Relaxed surfaces of TiGaTaO6 (P42nm)

Miller indices refer to the conventional cell with roughly a = 4.6 Å, c = 8.9 Å. A slab's termination, or an adsorbate's site, needn't be the most stable one. Unless it was free, the lattice is the bulk crystal's, which may come from another functional.

A (110) slab (8 Ga, 48 O, 8 Ta and 8 Ti atoms), relaxed in r2SCAN:
72
Lattice="6.5398 0 0 0 8.991 0 0 0 27.3128" pbc="T T F"
O 0 3.023 7.273
O 0 5.969 7.383
O 0 8.99 7.405
Ta 0 1.546 8.416
Ti 0 4.538 8.363
Ga 0 7.482 8.499
O 2.045 1.494 8.583
O 4.495 1.494 8.583
O 2.036 4.508 8.564
O 4.504 4.508 8.564
O 2.042 7.494 8.592
O 4.498 7.494 8.592
Ti 3.27 0.029 8.931
Ga 3.27 2.991 8.939
Ta 3.27 5.994 8.939
O 0 2.968 9.868
O 0 6.007 9.938
O 0 0.002 9.985
O 3.27 0.005 10.715
O 3.27 2.998 10.811
O 3.27 6.002 10.77
Ga 0 2.98 11.734
Ti 0 0.008 11.783
Ta 0 5.991 11.825
O 1.288 1.482 11.991
O 5.252 1.482 11.991
O 1.308 4.497 11.978
O 5.232 4.497 11.978
O 1.288 7.486 11.982
O 5.252 7.486 11.982
Ta 3.27 1.511 12.177
Ti 3.27 4.478 12.205
Ga 3.27 7.479 12.174
O 3.27 5.957 13.337
O 3.27 8.985 13.333
O 3.27 3.009 13.382
O 0 3.009 13.931
O 0 5.957 13.976
O 0 8.985 13.98
Ta 0 1.511 15.136
Ti 0 4.478 15.108
Ga 0 7.479 15.139
O 1.982 1.482 15.321
O 4.558 1.482 15.321
O 1.962 4.497 15.335
O 4.578 4.497 15.335
O 1.982 7.486 15.331
O 4.558 7.486 15.331
Ti 3.27 0.008 15.53
Ta 3.27 5.991 15.488
Ga 3.27 2.98 15.579
O 0 2.998 16.502
O 0 6.002 16.543
O 0 0.005 16.598
O 3.27 0.002 17.328
O 3.27 2.968 17.445
O 3.27 6.007 17.375
Ti 0 0.029 18.382
Ga 0 2.991 18.374
Ta 0 5.994 18.373
O 1.225 1.494 18.73
O 5.315 1.494 18.73
O 1.234 4.508 18.749
O 5.306 4.508 18.749
O 1.228 7.494 18.721
O 5.312 7.494 18.721
Ga 3.27 7.482 18.814
Ta 3.27 1.546 18.896
Ti 3.27 4.538 18.95
O 3.27 5.969 19.93
O 3.27 8.99 19.907
O 3.27 3.023 20.04

A (100) slab (6 Ga, 36 O, 6 Ta and 6 Ti atoms), relaxed in r2SCAN:
54
Lattice="4.6243 0 0 0 8.991 0 0 0 28.3015" pbc="T T F"
O 0.686 1.451 7.417
O 0.537 4.49 7.395
O 0.704 7.495 7.376
Ti 0.191 0.038 8.33
Ga 0.118 2.967 8.394
Ta 0.143 6.014 8.415
O 3.573 7.455 9.147
O 3.608 1.532 9.17
O 3.557 4.535 9.246
O 1.374 0.008 9.758
O 1.376 3.009 9.837
O 1.374 5.986 9.8
Ta 2.386 1.491 10.666
Ti 2.419 4.465 10.687
Ga 2.407 7.484 10.659
O 3.284 0.006 11.555
O 3.271 2.997 11.57
O 3.249 5.981 11.578
O 0.945 1.48 12.101
O 0.948 4.502 12.099
O 0.961 7.505 12.077
Ti 0.082 0.025 13.017
Ga 0.073 2.993 13.014
Ta 0.072 6.008 12.969
O 3.746 1.494 13.883
O 3.731 4.503 13.91
O 3.755 7.507 13.876
O 1.419 0.008 14.392
O 1.442 3.011 14.425
O 1.434 5.989 14.418
Ta 2.384 1.513 15.333
Ti 2.394 4.521 15.284
Ga 2.385 7.489 15.288
O 3.261 0.007 16.202
O 3.273 3.009 16.225
O 3.257 5.976 16.201
O 0.937 1.485 16.724
O 0.972 4.502 16.747
O 0.959 7.492 16.731
Ga 0.094 2.989 17.643
Ta 0.074 5.986 17.636
Ti 0.106 8.96 17.615
O 3.686 1.49 18.502
O 3.686 4.504 18.544
O 3.688 7.505 18.465
O 1.245 0.04 19.056
O 1.296 6.028 19.131
O 1.261 2.96 19.155
Ta 2.456 1.518 19.887
Ga 2.43 7.463 19.908
Ti 2.503 4.533 19.971
O 3.016 3 20.926
O 2.999 5.946 20.885
O 2.849 8.985 20.907
